Relaxed surfaces of BaIr4Bi12 (Im-3)

Miller indices refer to the conventional cell with roughly a = 9.8 Å. A slab's termination, or an adsorbate's site, needn't be the most stable one. Unless it was free, the lattice is the bulk crystal's, which may come from another functional.

A (100) slab with Bi24Ir4 beyond the crystal's formula (BaBi36Ir8), relaxed in r2SCAN+rVV10:
45
Lattice="9.7861 0 0 0 9.7861 0 0 0 28.7441" pbc="T T F"
Bi 0 2.615 7.959
Bi 0 7.171 7.959
Bi 2.069 4.893 8.085
Bi 7.717 4.893 8.085
Bi 3.34 1.596 9.54
Bi 6.446 1.596 9.54
Bi 3.34 8.19 9.54
Bi 6.446 8.19 9.54
Bi 0 1.607 10.946
Bi 0 8.179 10.946
Bi 1.631 4.893 11.047
Bi 8.155 4.893 11.047
Ir 2.441 2.416 11.98
Ir 7.345 2.416 11.98
Ir 2.441 7.37 11.98
Ir 7.345 7.37 11.98
Bi 3.335 0 12.788
Bi 6.451 0 12.788
Bi 4.893 3.363 12.759
Bi 4.893 6.423 12.759
Ba 0 0 14.372
Bi 1.542 3.332 14.372
Bi 8.245 3.332 14.372
Bi 1.542 6.455 14.372
Bi 8.245 6.455 14.372
Bi 3.335 0 15.956
Bi 6.451 0 15.956
Bi 4.893 3.363 15.985
Bi 4.893 6.423 15.985
Ir 2.441 2.416 16.764
Ir 7.345 2.416 16.764
Ir 2.441 7.37 16.764
Ir 7.345 7.37 16.764
Bi 1.631 4.893 17.698
Bi 8.155 4.893 17.698
Bi 0 1.607 17.798
Bi 0 8.179 17.798
Bi 3.34 1.596 19.204
Bi 6.446 1.596 19.204
Bi 3.34 8.19 19.204
Bi 6.446 8.19 19.204
Bi 2.069 4.893 20.659
Bi 7.717 4.893 20.659
Bi 0 2.615 20.785
Bi 0 7.171 20.785

A (100) slab with Bi46Ir8 beyond the crystal's formula (Ba2Bi70Ir16), relaxed in r2SCAN+rVV10:
88
Lattice="9.7861 0 0 0 19.5721 0 0 0 28.7441" pbc="T T F"
Bi 7.638 0 8.046
Bi 4.983 1.498 7.987
Bi 2.588 9.786 7.965
Bi 7.146 9.786 7.955
Bi 4.983 18.074 7.987
Bi 4.864 7.718 8.09
Bi 4.864 11.854 8.09
Bi 1.637 3.283 9.512
Bi 8.164 6.485 9.522
Bi 8.164 13.087 9.522
Bi 1.637 16.289 9.512
Bi 8.271 3.365 9.589
Bi 1.564 6.405 9.565
Bi 1.564 13.167 9.565
Bi 8.271 16.207 9.589
Bi 1.561 0 10.82
Bi 1.6 9.786 10.95
Bi 8.18 9.786 10.939
Bi 4.896 1.597 11.049
Bi 4.896 17.976 11.049
Bi 8.243 0 11.085
Bi 4.885 8.153 11.051
Bi 4.885 11.419 11.051
Ir 2.426 2.423 11.974
Ir 7.346 2.453 11.978
Ir 2.407 7.344 11.979
Ir 7.367 7.346 11.977
Ir 2.407 12.228 11.979
Ir 7.367 12.226 11.977
Ir 2.426 17.149 11.974
Ir 7.346 17.119 11.978
Bi 3.359 4.889 12.738
Bi 3.359 14.683 12.738
Bi 0.008 3.323 12.78
Bi 6.418 4.901 12.776
Bi 9.779 6.444 12.793
Bi 9.779 13.128 12.793
Bi 6.418 14.671 12.776
Bi 0.008 16.249 12.78
Ba 0 0 14.372
Bi 3.334 1.544 14.366
Bi 6.452 1.544 14.378
Bi 3.329 8.242 14.371
Bi 6.457 8.242 14.373
Ba 0 9.786 14.372
Bi 3.329 11.331 14.371
Bi 6.457 11.331 14.373
Bi 3.334 18.028 14.366
Bi 6.452 18.028 14.378
Bi 9.778 3.323 15.964
Bi 3.368 4.901 15.969
Bi 6.427 4.889 16.006
Bi 0.007 6.444 15.951
Bi 0.007 13.128 15.951
Bi 3.368 14.671 15.969
Bi 6.427 14.683 16.006
Bi 9.778 16.249 15.964
Ir 7.361 2.423 16.77
Ir 2.44 2.453 16.766
Ir 2.419 7.346 16.767
Ir 7.379 7.344 16.765
Ir 2.419 12.226 16.767
Ir 7.379 12.228 16.765
Ir 2.44 17.119 16.766
Ir 7.361 17.149 16.77
Bi 1.543 0 17.659
Bi 4.89 1.597 17.695
Bi 4.901 8.153 17.693
Bi 4.901 11.419 17.693
Bi 4.89 17.976 17.695
Bi 1.606 9.786 17.805
Bi 8.187 9.786 17.794
Bi 8.225 0 17.924
Bi 8.149 3.283 19.232
Bi 1.515 3.365 19.155
Bi 8.222 6.405 19.179
Bi 1.623 6.485 19.222
Bi 1.623 13.087 19.222
Bi 8.222 13.167 19.179
Bi 1.515 16.207 19.155
Bi 8.149 16.289 19.232
Bi 2.148 0 20.698
Bi 4.922 7.718 20.655
Bi 4.922 11.854 20.655
Bi 4.803 1.498 20.757
Bi 2.64 9.786 20.789
Bi 7.198 9.786 20.779
Bi 4.803 18.074 20.757

A (100) slab with Bi44Ir8 beyond the crystal's formula (Ba2Bi68Ir16), relaxed in r2SCAN+rVV10:
86
Lattice="9.7861 0 0 0 19.5721 0 0 0 28.7441" pbc="T T F"
Bi 1.503 4.914 7.986
Bi 8.283 4.914 7.986
Bi 0 7.559 7.974
Bi 0 12.013 7.974
Bi 1.503 14.658 7.986
Bi 8.283 14.658 7.986
Bi 3.34 1.578 9.525
Bi 6.446 1.578 9.525
Bi 3.34 17.994 9.525
Bi 6.446 17.994 9.525
Bi 3.331 8.218 9.553
Bi 6.455 8.218 9.553
Bi 3.331 11.354 9.553
Bi 6.455 11.354 9.553
Bi 0 1.501 11.023
Bi 1.603 4.889 11.044
Bi 8.183 4.889 11.044
Bi 0 8.2 11.017
Bi 0 11.372 11.017
Bi 1.603 14.683 11.044
Bi 8.183 14.683 11.044
Bi 0 18.071 11.023
Ir 2.441 2.433 11.961
Ir 7.345 2.433 11.961
Ir 2.442 7.356 11.973
Ir 7.344 7.356 11.973
Ir 2.442 12.216 11.973
Ir 7.344 12.216 11.973
Ir 2.441 17.139 11.961
Ir 7.345 17.139 11.961
Bi 3.334 0 12.761
Bi 6.452 0 12.761
Bi 4.893 3.357 12.751
Bi 4.893 6.419 12.762
Bi 3.338 9.786 12.787
Bi 6.448 9.786 12.787
Bi 4.893 13.153 12.762
Bi 4.893 16.215 12.751
Ba 0 0 14.372
Bi 1.552 3.315 14.372
Bi 8.234 3.315 14.372
Bi 1.545 6.44 14.372
Bi 8.241 6.44 14.372
Ba 0 9.786 14.372
Bi 1.545 13.132 14.372
Bi 8.241 13.132 14.372
Bi 1.552 16.257 14.372
Bi 8.234 16.257 14.372
Bi 3.334 0 15.983
Bi 6.452 0 15.983
Bi 4.893 3.357 15.993
Bi 4.893 6.419 15.982
Bi 3.338 9.786 15.957
Bi 6.448 9.786 15.957
Bi 4.893 13.153 15.982
Bi 4.893 16.215 15.993
Ir 2.441 2.433 16.783
Ir 7.345 2.433 16.783
Ir 2.442 7.356 16.771
Ir 7.344 7.356 16.771
Ir 2.442 12.216 16.771
Ir 7.344 12.216 16.771
Ir 2.441 17.139 16.783
Ir 7.345 17.139 16.783
Bi 0 1.501 17.721
Bi 1.603 4.889 17.7
Bi 8.183 4.889 17.7
Bi 0 8.2 17.727
Bi 0 11.372 17.727
Bi 1.603 14.683 17.7
Bi 8.183 14.683 17.7
Bi 0 18.071 17.721
Bi 3.34 1.578 19.219
Bi 6.446 1.578 19.219
Bi 3.331 8.218 19.191
Bi 6.455 8.218 19.191
Bi 3.331 11.354 19.191
Bi 6.455 11.354 19.191
Bi 3.34 17.994 19.219
Bi 6.446 17.994 19.219
Bi 1.503 4.914 20.758
Bi 8.283 4.914 20.758
Bi 0 7.559 20.77
Bi 0 12.013 20.77
Bi 1.503 14.658 20.758
Bi 8.283 14.658 20.758

A (100) slab with Bi20 beyond the crystal's formula (Ba4Bi68Ir16), relaxed in r2SCAN+rVV10:
88
Lattice="9.7861 0 0 0 19.5721 0 0 0 28.7441" pbc="T T F"
Bi 0 7.542 7.942
Bi 1.509 4.905 7.968
Bi 8.277 4.905 7.968
Bi 0 11.957 7.99
Bi 1.51 14.588 7.982
Bi 8.276 14.588 7.982
Bi 3.326 1.625 9.478
Bi 6.461 1.625 9.478
Bi 3.326 8.197 9.498
Bi 6.46 8.197 9.498
Bi 3.315 11.348 9.53
Bi 6.471 11.348 9.53
Bi 3.311 18.04 9.506
Bi 6.475 18.04 9.506
Ba 4.893 14.728 9.727
Bi 0 1.49 10.966
Bi 1.601 4.887 11.022
Bi 8.186 4.887 11.022
Bi 0 8.199 10.99
Bi 0 11.371 11.042
Bi 0 18.047 11.008
Bi 1.576 14.681 11.086
Bi 8.21 14.681 11.086
Ir 2.434 2.416 11.94
Ir 7.352 2.416 11.94
Ir 2.441 7.372 11.942
Ir 7.345 7.372 11.942
Ir 2.46 12.232 11.981
Ir 7.326 12.232 11.981
Ir 2.467 17.12 11.962
Ir 7.32 17.12 11.962
Bi 4.893 3.347 12.612
Bi 4.893 6.425 12.627
Bi 3.335 9.791 12.787
Bi 6.451 9.791 12.787
Bi 3.326 19.566 12.772
Bi 6.46 19.566 12.772
Bi 4.893 13.121 12.937
Bi 4.893 16.245 12.937
Ba 0 0 14.372
Bi 1.55 3.308 14.36
Bi 8.236 3.308 14.36
Bi 1.542 6.441 14.35
Bi 8.244 6.441 14.35
Ba 0 9.786 14.372
Bi 1.542 13.131 14.394
Bi 8.244 13.131 14.394
Bi 1.55 16.264 14.384
Bi 8.236 16.264 14.384
Bi 4.893 3.328 15.807
Bi 4.893 6.451 15.807
Bi 3.326 0.006 15.972
Bi 6.46 0.006 15.972
Bi 3.335 9.781 15.957
Bi 6.451 9.781 15.957
Bi 4.893 13.147 16.117
Bi 4.893 16.225 16.133
Ir 2.467 2.452 16.782
Ir 7.32 2.452 16.782
Ir 2.46 7.34 16.763
Ir 7.326 7.34 16.763
Ir 2.441 12.2 16.802
Ir 7.345 12.2 16.802
Ir 2.434 17.157 16.804
Ir 7.352 17.157 16.804
Bi 0 1.525 17.736
Bi 1.576 4.891 17.658
Bi 8.21 4.891 17.658
Bi 0 8.201 17.702
Bi 1.601 14.686 17.722
Bi 8.186 14.686 17.722
Bi 0 11.373 17.754
Bi 0 18.083 17.779
Ba 4.893 4.844 19.017
Bi 3.311 1.532 19.239
Bi 6.475 1.532 19.239
Bi 3.315 8.224 19.214
Bi 6.471 8.224 19.214
Bi 3.326 11.375 19.246
Bi 6.46 11.375 19.246
Bi 3.326 17.947 19.266
Bi 6.461 17.947 19.266
Bi 1.51 4.984 20.762
Bi 8.276 4.984 20.762
Bi 0 7.615 20.754
Bi 0 12.03 20.802
Bi 1.509 14.667 20.776
Bi 8.277 14.667 20.776

A (100) slab with Bi40Ir8 beyond the crystal's formula (Ba2Bi64Ir16), relaxed in r2SCAN+rVV10:
82
Lattice="9.7861 0 0 0 19.5721 0 0 0 28.7441" pbc="T T F"
Bi 2.624 0 7.957
Bi 7.162 0 7.957
Bi 4.893 2.071 8.088
Bi 4.893 17.502 8.088
Bi 1.593 3.316 9.546
Bi 8.193 3.316 9.546
Bi 1.593 16.256 9.546
Bi 8.193 16.256 9.546
Bi 1.549 6.401 9.551
Bi 8.237 6.401 9.551
Bi 1.549 13.172 9.551
Bi 8.237 13.172 9.551
Bi 1.605 0 10.942
Bi 8.181 0 10.942
Bi 4.893 1.63 11.047
Bi 1.496 9.786 11.046
Bi 8.29 9.786 11.046
Bi 4.893 17.942 11.047
Bi 4.893 8.226 11.095
Bi 4.893 11.347 11.095
Ir 2.454 7.347 11.942
Ir 7.332 7.347 11.942
Ir 2.454 12.225 11.942
Ir 7.332 12.225 11.942
Ir 2.419 2.43 11.982
Ir 7.367 2.43 11.982
Ir 2.419 17.142 11.982
Ir 7.367 17.142 11.982
Bi 0 6.448 12.749
Bi 0 13.124 12.749
Bi 0 3.334 12.785
Bi 3.363 4.885 12.756
Bi 6.423 4.885 12.756
Bi 3.363 14.687 12.756
Bi 6.423 14.687 12.756
Bi 0 16.238 12.785
Ba 0 0 14.372
Bi 3.329 1.542 14.372
Bi 6.457 1.542 14.372
Bi 3.348 8.231 14.372
Bi 6.438 8.231 14.372
Ba 0 9.786 14.372
Bi 3.348 11.341 14.372
Bi 6.438 11.341 14.372
Bi 3.329 18.03 14.372
Bi 6.457 18.03 14.372
Bi 0 3.334 15.959
Bi 3.363 4.885 15.988
Bi 6.423 4.885 15.988
Bi 0 6.448 15.995
Bi 0 13.124 15.995
Bi 3.363 14.687 15.988
Bi 6.423 14.687 15.988
Bi 0 16.238 15.959
Ir 2.419 2.43 16.762
Ir 7.367 2.43 16.762
Ir 2.454 7.347 16.802
Ir 7.332 7.347 16.802
Ir 2.454 12.225 16.802
Ir 7.332 12.225 16.802
Ir 2.419 17.142 16.762
Ir 7.367 17.142 16.762
Bi 4.893 8.226 17.649
Bi 4.893 11.347 17.649
Bi 4.893 1.63 17.697
Bi 1.496 9.786 17.699
Bi 8.29 9.786 17.699
Bi 4.893 17.942 17.697
Bi 1.605 0 17.802
Bi 8.181 0 17.802
Bi 1.593 3.316 19.199
Bi 8.193 3.316 19.199
Bi 1.549 6.401 19.193
Bi 8.237 6.401 19.193
Bi 1.549 13.172 19.193
Bi 8.237 13.172 19.193
Bi 1.593 16.256 19.199
Bi 8.193 16.256 19.199
Bi 4.893 2.071 20.656
Bi 4.893 17.502 20.656
Bi 2.624 0 20.787
Bi 7.162 0 20.787

A (100) slab with Bi42Ir8 beyond the crystal's formula (Ba2Bi66Ir16), relaxed in r2SCAN+rVV10:
84
Lattice="13.8396 0 0 0 13.8396 0 0 0 28.7441" pbc="T T F"
Bi 11.54 9.417 7.97
Bi 9.417 11.54 7.97
Bi 7.907 7.907 8.146
Bi 12.355 12.355 8.059
Bi 5.781 5.781 8.2
Bi 12.533 3.419 9.535
Bi 8.073 3.545 9.523
Bi 10.331 5.714 9.53
Bi 3.545 8.073 9.523
Bi 5.714 10.331 9.53
Bi 3.419 12.533 9.535
Bi 10.314 1.272 9.585
Bi 1.272 10.314 9.585
Bi 1.112 1.112 10.781
Bi 4.577 2.343 10.97
Bi 2.343 4.577 10.97
Bi 11.52 9.263 11.047
Bi 9.263 11.52 11.047
Bi 12.753 12.753 11.095
Bi 5.802 5.802 11.193
Bi 8.025 8.025 11.158
Ir 3.438 0.012 11.934
Ir 0.012 3.438 11.934
Ir 10.38 0.012 11.993
Ir 6.908 3.452 11.993
Ir 3.452 6.908 11.993
Ir 10.379 6.92 11.971
Ir 0.012 10.38 11.993
Ir 6.92 10.379 11.971
Bi 12.769 5.831 12.729
Bi 5.831 12.769 12.729
Bi 8 1.08 12.807
Bi 11.49 2.365 12.756
Bi 9.29 4.548 12.776
Bi 1.08 8 12.807
Bi 4.548 9.29 12.776
Bi 2.365 11.49 12.756
Bi 3.432 1.252 14.333
Bi 1.252 3.432 14.333
Ba 0 0 14.372
Bi 5.626 3.426 14.371
Bi 3.426 5.626 14.371
Ba 6.92 6.92 14.372
Bi 10.414 8.214 14.373
Bi 8.214 10.414 14.373
Bi 12.588 10.408 14.411
Bi 10.408 12.588 14.411
Bi 12.759 5.84 15.937
Bi 5.84 12.759 15.937
Bi 8.009 1.07 16.015
Bi 11.475 2.349 15.988
Bi 9.291 4.55 15.968
Bi 1.07 8.009 16.015
Bi 4.55 9.291 15.968
Bi 2.349 11.475 15.988
Ir 6.919 3.461 16.773
Ir 13.828 3.459 16.751
Ir 3.461 6.919 16.773
Ir 10.388 6.931 16.752
Ir 6.931 10.388 16.752
Ir 13.828 10.401 16.81
Ir 3.459 13.828 16.751
Ir 10.401 13.828 16.81
Bi 1.086 1.086 17.65
Bi 5.814 5.814 17.586
Bi 8.038 8.038 17.551
Bi 4.577 2.319 17.697
Bi 2.319 4.577 17.697
Bi 11.496 9.263 17.774
Bi 9.263 11.496 17.774
Bi 12.727 12.727 17.963
Bi 10.42 1.306 19.209
Bi 8.125 3.509 19.214
Bi 12.568 3.526 19.16
Bi 10.294 5.767 19.221
Bi 3.509 8.125 19.214
Bi 5.767 10.294 19.221
Bi 1.306 10.42 19.209
Bi 3.526 12.568 19.16
Bi 8.059 8.059 20.544
Bi 5.932 5.932 20.599
Bi 1.485 1.485 20.685
Bi 4.422 2.3 20.774
Bi 2.3 4.422 20.774
